Relaxed structures from a DFT study of an O vacancy near the interface of Al2O3 on GaN(0001)

They can include metastable forms and reference structures, such as a clean host or a free molecule. Learned potentials proposed many of the starting structures, and made any amorphous part.

A periodic cell (Al104Ga150H8N150O157), relaxed in HSE06:
569
Lattice="11.037 11.47 0 -11.92 11.47 0 -0.3313 -0.3754 23.6772" pbc="T T T"
N -3.617 5.503 0.043
N 0.794 10.09 0.038
N 0.353 21.564 0.037
N 2.545 4 0.079
N -0.522 4.792 0.091
N -3.16 13.928 0.131
N 8.298 13.926 0.117
N 2.087 15.475 0.083
N -0.954 16.257 0.134
N -4.042 16.97 0.062
N 0.339 1.69 0.193
N 4.751 6.269 0.181
N 6.964 8.549 0.159
N -4.516 8.56 0.151
N -7.572 9.374 0.184
N 3.905 9.366 0.187
N -5.375 11.649 0.24
N 6.099 11.642 0.236
N -0.099 13.158 0.202
N 4.308 17.741 0.165
N 1.688 7.065 0.255
N -1.434 7.839 0.296
N -2.322 10.891 0.285
N 9.154 10.88 0.295
N 1.247 18.538 0.258
N -1.866 19.301 0.296
Ga -8.934 10.636 0.735
Ga 2.545 10.629 0.74
Ga -6.757 12.955 0.677
Ga 4.721 12.955 0.671
Ga -9.762 13.665 0.702
Ga 1.723 13.665 0.705
Ga -4.546 15.211 0.688
Ga 6.917 15.212 0.668
Ga 3.873 15.945 0.749
Ga -1.001 3.021 0.752
Ga 1.222 5.241 0.78
Ga -1.895 6.002 0.788
Ga -4.92 6.754 0.767
Ga 3.482 7.577 0.821
Ga 0.343 8.358 0.831
Ga -5.808 9.833 0.825
Ga 5.67 9.828 0.825
Ga -0.51 11.337 0.8
Ga -1.43 14.482 0.786
Ga -7.603 15.946 0.762
Ga 0.793 16.718 0.806
Ga -2.329 17.476 0.814
Ga -5.359 18.219 0.779
Ga 3.045 19.05 0.816
Ga -0.093 19.836 0.834
Ga -0.954 22.811 0.796
Ga -2.794 9.086 0.885
Ga 8.688 9.077 0.889
Ga -3.613 12.203 0.859
Ga 7.861 12.202 0.852
N 2.116 2.206 2.675
N -0.973 2.979 2.712
N 4.311 4.494 2.722
N 1.231 5.265 2.732
N -1.863 6.019 2.745
N -4.947 6.794 2.73
N 6.534 6.789 2.74
N -8.935 10.631 2.705
N 2.542 10.627 2.707
N -0.524 11.378 2.744
N -6.733 12.918 2.669
N 4.745 12.917 2.663
N 1.674 13.677 2.676
N -1.412 14.448 2.735
N -4.519 15.202 2.686
N 6.955 15.204 2.672
N 3.867 15.967 2.713
N 0.791 16.739 2.749
N -0.964 22.849 2.741
N 3.439 7.567 2.759
N 0.356 8.335 2.768
N -2.756 9.097 2.809
N 8.726 9.091 2.812
N -5.829 9.862 2.764
N 5.65 9.857 2.763
N -3.629 12.167 2.787
N 7.849 12.165 2.779
N -2.301 17.489 2.764
N 2.999 19.041 2.755
N -0.083 19.807 2.771
Ga -8.486 12.412 3.344
Ga 2.994 12.41 3.341
Ga -6.277 14.689 3.339
Ga 5.201 14.691 3.327
Ga 0.353 1.704 3.353
Ga 2.549 3.982 3.357
Ga -0.534 4.754 3.377
Ga -3.635 5.504 3.351
Ga 4.765 6.279 3.361
Ga 1.673 7.045 3.388
Ga -1.419 7.805 3.383
Ga -4.522 8.573 3.404
Ga 6.958 8.572 3.406
Ga -7.608 9.364 3.37
Ga 3.87 9.362 3.37
Ga 0.798 10.115 3.401
Ga -2.297 10.887 3.401
Ga 9.182 10.887 3.395
Ga -5.411 11.66 3.371
Ga 6.068 11.66 3.364
Ga -0.083 13.17 3.363
Ga -3.188 13.958 3.379
Ga 8.289 13.961 3.361
Ga 2.111 15.451 3.362
Ga -0.971 16.225 3.395
Ga -4.074 16.974 3.366
Ga 4.324 17.749 3.356
Ga 1.236 18.521 3.394
Ga -1.856 19.278 3.393
Ga 0.358 21.59 3.4
N 0.349 1.698 5.315
N 2.541 3.987 5.32
N -0.533 4.753 5.334
N -3.629 5.521 5.305
N 4.76 6.293 5.316
N 1.665 7.044 5.339
N -1.416 7.811 5.336
N -4.513 8.592 5.349
N 6.968 8.591 5.349
N -7.611 9.361 5.325
N 3.867 9.36 5.322
N 0.785 10.109 5.345
N 9.188 10.884 5.344
N -5.403 11.656 5.324
N 6.077 11.655 5.314
N -8.494 12.411 5.309
N 2.984 12.41 5.302
N -0.092 13.165 5.322
N -3.179 13.943 5.337
N 8.301 13.944 5.32
N -6.276 14.697 5.303
N 5.202 14.698 5.29
N 2.1 15.456 5.321
N -0.974 16.222 5.348
N -4.069 16.989 5.32
N 4.318 17.764 5.311
N 1.225 18.516 5.344
N -1.853 19.281 5.344
N 0.347 21.58 5.347
N -2.294 10.885 5.351
Ga -4.071 3.742 5.941
Ga 4.315 4.504 5.927
Ga -4.947 6.797 5.946
Ga 3.432 7.571 5.949
Ga 4.746 12.922 5.944
Ga 3.875 15.972 5.924
Ga -0.086 -0.079 5.987
Ga 2.103 2.206 5.971
Ga -0.969 2.968 5.971
Ga 1.224 5.264 5.983
Ga -1.867 6.027 5.957
Ga 6.531 6.799 5.951
Ga -8.044 7.57 5.952
Ga 0.345 8.323 5.982
Ga -2.732 9.094 5.971
Ga 8.748 9.095 5.971
Ga -5.845 9.872 5.961
Ga 5.635 9.874 5.954
Ga -8.932 10.633 5.977
Ga 2.545 10.634 5.971
Ga -0.528 11.389 5.993
Ga -3.632 12.153 5.966
Ga 7.849 12.156 5.953
Ga -6.734 12.922 5.956
Ga 1.665 13.674 5.974
Ga -1.408 14.435 5.982
Ga -4.513 15.211 5.957
Ga 0.787 16.734 5.99
Ga -2.306 17.497 5.967
Ga -0.093 19.795 5.987
N 2.095 2.206 7.938
N -0.96 2.958 7.935
N -4.066 3.744 7.89
N 4.312 4.517 7.876
N -1.871 6.026 7.907
N -4.939 6.816 7.891
N 6.539 6.819 7.896
N -8.052 7.577 7.904
N 3.426 7.579 7.901
N 0.346 8.318 7.936
N -2.716 9.095 7.921
N -5.85 9.885 7.913
N 5.632 9.886 7.9
N -8.943 10.634 7.931
N 2.532 10.636 7.92
N -11.991 11.38 7.946
N -0.519 11.381 7.95
N -3.634 12.143 7.924
N 7.852 12.143 7.906
N -6.748 12.927 7.911
N 4.733 12.925 7.891
N 1.654 13.675 7.935
N -1.402 14.425 7.944
N -4.51 15.215 7.91
N 3.87 15.985 7.869
N -2.311 17.495 7.918
N -0.092 19.787 7.942
N -3.154 20.564 7.922
N 1.217 5.264 7.957
N 0.776 16.734 7.963
Ga -2.745 2.458 8.527
Ga 2.569 3.986 8.541
Ga -3.635 5.529 8.548
Ga -6.709 6.301 8.487
Ga 4.767 6.308 8.489
Ga -4.5 8.616 8.511
Ga 6.978 8.624 8.509
Ga -7.616 9.363 8.546
Ga 3.863 9.372 8.533
Ga 6.071 11.677 8.546
Ga -3.183 13.927 8.538
Ga -6.289 14.714 8.508
Ga 5.194 14.708 8.498
Ga 2.13 15.451 8.544
Ga 0.344 1.677 8.62
Ga -0.576 4.756 8.573
Ga 1.675 7.061 8.569
Ga -1.414 7.791 8.578
Ga -10.688 10.087 8.61
Ga 0.79 10.089 8.606
Ga -2.286 10.882 8.576
Ga 9.194 10.885 8.568
Ga -5.413 11.673 8.561
Ga -8.505 12.408 8.583
Ga 2.981 12.408 8.582
Ga -0.091 13.144 8.631
Ga -1.015 16.222 8.579
Ga -4.076 17.007 8.553
Ga 1.236 18.529 8.577
Ga -1.852 19.263 8.582
N -6.695 6.32 10.41
N 4.782 6.329 10.415
N -4.49 8.668 10.443
N 6.99 8.678 10.441
N -6.297 14.737 10.449
N 5.191 14.729 10.422
N -2.743 2.462 10.461
N 2.6 3.984 10.509
N -0.604 4.756 10.546
N -3.663 5.533 10.506
N -1.411 7.76 10.53
N -7.629 9.374 10.492
N 3.853 9.388 10.473
N -2.268 10.893 10.524
N 9.222 10.891 10.514
N -5.451 11.721 10.526
N 6.049 11.723 10.492
N 2.957 12.407 10.538
N -3.184 13.932 10.476
N 2.156 15.451 10.505
N -4.108 17.014 10.516
N -1.847 19.228 10.537
N 0.339 1.646 10.626
N 1.697 7.036 10.553
N -10.671 10.025 10.576
N 0.802 10.03 10.569
N -8.536 12.413 10.557
N -0.097 13.114 10.63
N -1.048 16.219 10.555
N 1.256 18.503 10.562
Ga -4.089 3.723 11.048
Ga 1.217 5.227 11.003
Ga -4.522 15.203 11.036
Ga 0.781 16.69 11.005
Ga -1.017 2.945 11.129
Ga 4.369 4.579 11.084
Ga -4.961 6.865 11.062
Ga 6.514 6.887 11.065
Ga -7.986 7.577 11.096
Ga 3.486 7.603 11.074
Ga -2.706 9.111 11.088
Ga 8.776 9.117 11.082
Ga -5.847 9.907 11.068
Ga 5.631 9.933 11.059
Ga -6.79 13.005 11.135
Ga -1.448 14.405 11.143
Ga 3.937 16.026 11.068
Ga 2.091 2.237 11.197
Ga 0.336 8.251 11.239
Ga -8.94 10.615 11.209
Ga 2.538 10.625 11.203
Ga -3.64 12.148 11.166
Ga 7.841 12.15 11.157
Ga 4.712 12.995 11.161
Ga 1.683 13.692 11.213
Ga -1.951 6.029 11.276
Ga -11.99 11.275 11.286
Ga -0.513 11.277 11.291
Ga -2.386 17.498 11.271
Ga -0.101 19.711 11.253
H -3.622 12.122 12.706
H 7.89 12.105 12.694
O 1.138 5.009 12.832
O -4.88 7.371 12.824
O 6.594 7.41 12.825
O 0.649 16.507 12.836
O -7.596 7.466 12.897
O 3.877 7.541 12.874
O -2.41 8.971 12.915
O -6.133 9.927 12.888
O 5.331 10.01 12.876
O 4.385 13.389 12.936
O -7.2 13.54 12.949
O 6.881 14.844 12.871
O -4.609 14.862 12.867
O 4.315 16.223 12.914
O -2.828 20.439 12.909
O -1.081 3.006 13.047
O -7.169 16.285 12.951
O 1.879 2.451 13.105
O -2.47 6.139 13.118
O 0.237 7.884 13.137
O -0.255 10.72 13.086
O -8.884 10.886 13.103
O 2.553 10.854 13.088
O 1.395 13.945 13.057
O -1.54 14.478 13.079
O -2.896 17.609 13.129
O -0.662 22.18 13.074
O -0.206 19.335 13.171
Al -3.324 7.669 13.665
Al 5.168 14.765 13.744
Al -3.767 19.16 13.658
Al 0.508 3.571 13.792
Al -6.157 8.3 13.815
Al 5.304 8.402 13.803
Al -6.254 14.884 13.765
Al 0.052 15.069 13.79
Al -2.742 2.903 13.873
Al 4.002 6.129 13.919
Al 0.832 6.392 13.896
Al 4.159 10.901 13.938
Al -3.207 14.367 13.897
Al 3.574 17.495 13.936
Al 0.391 17.85 13.943
Al -7.293 10.75 13.965
Al -0.916 9.208 14.06
Al -8.607 13.639 14.117
Al -1.337 20.694 14.055
Al -10.368 11.197 14.317
Al 1.124 11.158 14.294
Al 2.373 13.889 14.561
O -0.36 5.393 14.73
O -3.283 12.783 14.735
O 8.193 12.798 14.726
O 2.414 6.214 14.76
O 6.974 8.631 14.847
O -0.746 16.708 14.817
O 1.973 17.663 14.778
Al -2.136 5.743 14.922
O -4.51 8.583 14.863
Al -2.596 17.21 14.911
O 5.091 6.89 15.037
O -7.213 9.333 14.997
O 4.231 9.419 14.969
O -6.449 11.944 14.953
O 5.079 11.936 15.019
O -7.773 14.959 15.025
O 3.666 15.073 15.004
O 0.367 0.85 15.096
O -6.376 6.806 15.055
O -1.872 7.647 15.096
O -2.285 19.088 15.097
O -2.475 4.001 15.178
O 0.712 9.658 15.231
O -2.033 10.242 15.217
O 9.447 10.242 15.196
O 2.583 12.231 15.226
O -8.901 12.251 15.212
O -0.042 12.271 15.153
O -5.231 14.432 15.206
O 6.208 14.445 15.232
O -2.942 15.487 15.186
O 0.274 21.153 15.239
Al -1.788 11.964 15.353
Al 9.672 11.974 15.352
O 0.881 14.63 15.372
O 0.845 3.378 15.522
Al -4.927 12.6 15.553
Al 6.574 12.64 15.592
O -3.94 5.912 15.663
O -4.415 17.396 15.659
Al -3.492 9.588 15.947
Al 7.973 9.64 15.94
Al -4.964 7.281 16.136
Al 6.501 7.329 16.114
Al -3.983 4.197 16.303
Al -4.453 15.679 16.303
Al -0.091 4.769 16.454
Al 2.364 6.413 16.531
O -4.255 11.05 16.514
O 7.269 11.096 16.549
Al -7.482 12.307 16.52
Al 4.051 12.295 16.506
Al 1.95 17.936 16.534
Al 0.158 13.426 16.633
Al -0.629 16.49 16.618
Al 0.563 1.904 16.651
Al -7.424 9.107 16.689
Al 4.024 9.115 16.652
Al 3.921 15.426 16.735
O -8.937 8.204 16.846
O 2.518 8.165 16.842
O -1.613 12.881 16.833
Al -7.606 15.353 16.754
O -1.197 1.349 16.868
O -1.711 5.738 16.936
Al 0.979 9.156 16.887
O -2.208 17.282 16.95
O 0.294 17.882 16.946
Al 0.532 20.638 16.899
O 0.758 6.18 16.994
Al -1.834 7.521 17.025
Al -2.298 19.067 17.015
O -3.489 8.23 17.095
O 7.969 8.264 17.071
O -5.801 12.871 17.158
O 5.698 12.882 17.21
O 5.305 8.036 17.342
O 3.375 13.832 17.289
O 3.27 5.185 17.424
O -6.157 8.011 17.355
O -0.682 8.834 17.422
O -7.521 10.725 17.434
O 3.945 10.722 17.445
O -8.145 13.797 17.419
O -6.005 15.932 17.364
O 5.493 15.982 17.378
O 2.807 16.681 17.425
O -1.147 20.356 17.429
O -0.509 14.986 17.511
O -0.161 3.436 17.689
O -2.976 3.76 17.791
O -3.418 15.279 17.783
Al -4.786 11.808 18.036
Al -2.355 13.917 18.019
Al -1.848 2.442 18.072
Al 6.723 11.833 18.079
O 1.039 12.856 18.109
O -9.929 9.874 18.484
O 1.553 9.867 18.475
Al -2.38 5.298 18.675
O -3.438 12.629 18.725
Al -2.846 16.823 18.698
O 8.056 12.645 18.789
O -1.757 7.162 18.975
Al 2.878 13.8 18.984
O -2.216 18.676 18.989
Al -6.409 7.665 19.078
Al 5.059 7.672 19.062
Al -1.203 9.288 19.09
Al -10.458 11.53 19.088
Al -1.663 20.745 19.118
O -5.588 10.782 19.224
O 5.892 10.784 19.234
Al 1.077 11.456 19.207
Al -8.427 13.844 19.185
Al -5.988 16.133 19.175
Al 5.467 16.102 19.2
O -2.799 10.096 19.35
Al -7.417 10.64 19.337
Al 4.074 10.644 19.34
O -0.643 11.008 19.286
O 1.685 15.139 19.346
O -1.099 22.448 19.341
O 2.167 3.629 19.375
Al 2.921 5.316 19.361
O -6.824 6.001 19.44
O 4.66 5.997 19.42
O -7.742 8.803 19.401
O 3.729 8.801 19.414
O 8.661 10.085 19.366
Al -0.14 14.918 19.388
O -1.206 16.418 19.448
Al 2.49 16.783 19.378
Al 0.303 3.413 19.471
O 1.679 6.636 19.485
O -1.377 13.65 19.509
O 1.244 18.111 19.472
O -0.913 2.123 19.615
O -0.81 4.901 19.611
Al 1.926 8.442 19.65
O -8.539 12.082 19.555
O 2.943 12.075 19.59
Al 1.486 19.924 19.648
O -3.929 5.192 19.703
Al 9.396 11.931 19.715
Al -2.076 11.952 19.666
O 4.369 14.746 19.679
O -6.975 14.753 19.738
O -4.366 16.683 19.713
Al -0.194 6.638 19.81
Al -0.626 18.123 19.807
O -4.99 8.101 19.948
O 6.478 8.089 19.944
Al -4.376 9.692 19.866
Al 7.088 9.684 19.877
O 0.103 8.495 20.067
O -0.336 19.954 20.076
O -10.354 11.207 21.141
O 1.125 11.195 21.131
O 0.562 3.608 21.349
O 3.071 5.122 21.299
O -7.518 10.622 21.298
O 3.961 10.617 21.311
O 0.095 15.081 21.315
O 2.607 16.593 21.306
O -2.595 12.091 21.407
O 8.839 12.066 21.44
O -5.157 13.546 21.399
O 6.278 13.551 21.362
O -9.448 8.662 21.465
O 2.026 8.659 21.468
O -8.482 13.754 21.483
O 2.96 13.751 21.547
O 5.368 16.242 21.538
O -2.533 3.848 21.603
Al -3.872 5.129 21.641
O -0.67 6.354 21.578
O 7.222 9.745 21.646
O -4.239 9.763 21.635
Al -6.613 14.436 21.625
Al 4.798 14.415 21.565
O -2.946 15.329 21.599
O -6.086 16.265 21.589
O -1.138 17.778 21.554
O -3.455 6.924 21.728
O -6.656 7.647 21.744
O -1.449 9.268 21.747
Al -8.778 11.915 21.66
Al 2.716 11.923 21.67
Al -4.299 16.608 21.673
O -3.894 18.394 21.736
O -1.896 20.724 21.749
Al -0.877 4.537 21.849
O 4.819 7.643 21.751
Al 0.466 9.595 21.762
Al 0.03 21.089 21.751
Al 2.258 3.639 21.869
Al -4.847 8.07 21.89
Al 6.625 8.059 21.896
Al -3.541 13.601 21.922
Al 7.896 13.594 21.903
Al 1.794 15.107 21.87
Al -1.302 15.988 21.926
Al 4.485 5.897 21.996
Al -7.823 9.009 22.004
Al 3.652 9.004 22.007
Al 4.039 17.365 21.976
Al -1.847 7.532 22.147
Al -2.714 10.475 22.143
Al -2.281 18.991 22.146
Al 8.749 10.452 22.156
H -0.006 1.291 22.851
H 1.345 6.724 22.914
H -5.665 11.248 22.898
H 5.807 11.238 22.895
H -0.454 12.766 22.861
H 0.91 18.19 22.917
N -8.821 11.994 23.643
N 2.652 11.982 23.65
N -6.65 14.342 23.669
N 4.816 14.339 23.657
